Relaxed structures from a DFT study of the reaction O-H* + GaMe3 → O-GaMe2* + CH4 (first ligand exchange) on hydroxylated rutile SnO2(110), with 4.7 terminal OH and 4.7 bridging OH per nm²

They can include metastable forms and reference structures, such as a clean host or a free molecule. Learned potentials proposed many of the starting structures, and made any amorphous part.

A slab (C2GaH29O108Sn48), relaxed in r2SCAN+rVV10 with the first 90 atoms held:
188
Lattice="11.7086 0 0 4.0184 10.9974 0 0 0 30" pbc="T T F"
H 0.828 0.143 6.003
H 3.453 1.976 6.006
H 6.062 3.806 6
H 8.692 5.643 6.003
H 11.317 7.475 6.007
H 13.927 9.304 6.001
O 2.922 1.295 6.444
O 5.537 3.125 6.444
O 8.164 4.962 6.444
O 10.786 6.794 6.445
O 13.402 8.622 6.445
O 4.319 10.459 6.444
H 6.565 1.755 6.693
H 9.187 3.588 6.692
H 11.807 5.422 6.694
H 2.718 7.256 6.695
H 5.341 9.089 6.694
H 7.963 10.921 6.693
O 7.095 1.01 7.107
O 9.716 2.843 7.107
O 12.337 4.676 7.109
O 3.249 6.51 7.108
O 5.871 8.343 7.108
O 8.492 10.176 7.108
O 9.669 0.12 8.24
O 12.29 1.953 8.241
O 3.202 3.786 8.242
O 5.824 5.618 8.24
O 8.445 7.452 8.241
O 11.066 9.284 8.242
Sn 2.659 1.777 8.392
Sn 5.279 3.61 8.392
Sn 7.901 5.443 8.391
Sn 10.522 7.275 8.392
Sn 13.143 9.109 8.392
Sn 4.056 10.942 8.392
Sn 8.5 1.793 8.464
Sn 11.122 3.626 8.466
Sn 2.034 5.459 8.466
Sn 4.655 7.292 8.465
Sn 7.277 9.125 8.466
Sn 9.898 10.958 8.466
O 4.719 1.633 8.638
O 7.339 3.466 8.635
O 9.961 5.299 8.638
O 12.582 7.132 8.638
O 3.494 8.965 8.635
O 6.116 10.798 8.637
O 7.262 0.776 9.745
O 9.883 2.609 9.745
O 12.504 4.442 9.746
O 3.417 6.274 9.746
O 6.038 8.107 9.745
O 8.659 9.94 9.746
O 11.658 0.071 10.449
O 2.571 1.904 10.45
O 5.192 3.738 10.449
O 7.813 5.57 10.449
O 10.434 7.403 10.45
O 13.056 9.236 10.45
Sn 1.314 0.911 11.747
O 5.114 1.058 11.712
Sn 3.936 2.744 11.747
O 7.735 2.891 11.712
Sn 6.556 4.577 11.747
O 10.356 4.724 11.713
Sn 9.178 6.41 11.747
O 12.977 6.557 11.713
Sn 11.799 8.243 11.747
O 3.89 8.39 11.713
Sn 14.42 10.076 11.748
O 6.511 10.223 11.714
Sn 7.173 0.904 11.802
Sn 9.794 2.737 11.802
Sn 12.415 4.57 11.802
Sn 3.328 6.403 11.802
Sn 5.949 8.236 11.802
Sn 8.57 10.069 11.802
O 9.226 0.759 11.857
O 11.847 2.592 11.857
O 2.76 4.425 11.858
O 5.381 6.258 11.858
O 8.002 8.091 11.858
O 10.623 9.924 11.857
O 2.657 1.782 13.054
O 5.278 3.615 13.054
O 7.899 5.448 13.054
O 10.52 7.28 13.054
O 13.141 9.114 13.054
O 4.054 10.947 13.054
O 7.123 0.976 13.845
O 9.743 2.81 13.846
O 12.367 4.643 13.846
O 3.28 6.47 13.849
O 5.902 8.303 13.848
O 8.523 10.136 13.848
O 9.642 0.165 15.04
O 12.262 1.997 15.042
O 5.798 5.663 15.045
O 8.415 7.495 15.048
Sn 11.696 0.017 15.101
Sn 2.604 1.849 15.103
Sn 5.23 3.684 15.099
O 3.175 3.829 15.057
Sn 7.851 5.516 15.1
Sn 10.471 7.351 15.097
Sn 13.098 9.185 15.106
O 11.043 9.33 15.056
Sn 5.846 0.013 15.15
O 4.665 1.698 15.192
Sn 8.468 1.845 15.153
O 7.288 3.53 15.186
Sn 11.088 3.678 15.152
O 9.908 5.364 15.186
Sn 13.709 5.513 15.156
O 12.531 7.199 15.192
Sn 4.625 7.344 15.151
O 3.446 9.026 15.183
Sn 7.239 9.175 15.155
O 6.065 10.859 15.179
O 7.207 0.856 16.447
O 9.831 2.684 16.45
O 12.448 4.523 16.446
O 8.604 10.014 16.447
O 3.37 6.363 16.456
O 5.971 8.194 16.463
O 11.619 0.118 17.15
O 2.513 1.943 17.16
O 5.147 3.815 17.154
O 7.758 5.642 17.157
O 10.38 7.474 17.151
O 13.043 9.302 17.167
O 5.074 1.119 18.264
O 7.695 2.962 18.27
O 10.313 4.792 18.263
O 12.945 6.626 18.256
O 6.476 10.28 18.304
Sn 3.9 2.78 18.414
Sn 6.525 4.623 18.442
Sn 9.145 6.452 18.435
Sn 11.772 8.287 18.416
O 3.861 8.446 18.389
Sn 1.26 0.945 18.463
Sn 7.123 0.977 18.504
Sn 9.748 2.804 18.509
Sn 12.364 4.642 18.503
Sn 3.283 6.451 18.508
Sn 5.899 8.315 18.528
Sn 8.533 10.129 18.495
Sn 14.403 10.141 18.473
O 11.819 2.642 18.645
O 2.728 4.443 18.612
O 10.605 9.959 18.632
O 9.183 0.802 18.65
O 5.363 6.304 18.694
O 7.967 8.118 18.66
O 2.693 1.751 19.79
O 5.295 3.57 19.787
O 7.93 5.402 19.8
O 10.553 7.239 19.784
O 13.139 9.08 19.798
O 4.058 10.942 19.781
H 3.197 1.02 20.232
H 5.81 2.818 20.205
H 8.451 4.647 20.209
H 11.073 6.484 20.196
H 13.633 8.361 20.259
O 6.756 1.373 20.456
O 9.39 3.213 20.46
O 12.022 5.059 20.452
O 2.878 6.702 20.467
O 8.233 10.475 20.458
O 5.787 8.706 20.584
H 12.852 5.366 20.849
H 6.693 8.957 20.841
H 7.576 1.644 20.894
H 10.212 3.48 20.897
H 9.066 10.743 20.873
H 3.688 6.758 20.987
Ga 4.629 10.125 21.453
H 1.63 1.379 22.137
H 14.533 8.334 22.167
H 13.923 9.985 22.237
H 2.846 0.113 22.337
C 1.787 0.343 22.442
C 14.804 9.361 22.4
H 1.522 0.262 23.498
H 15.048 9.406 23.464
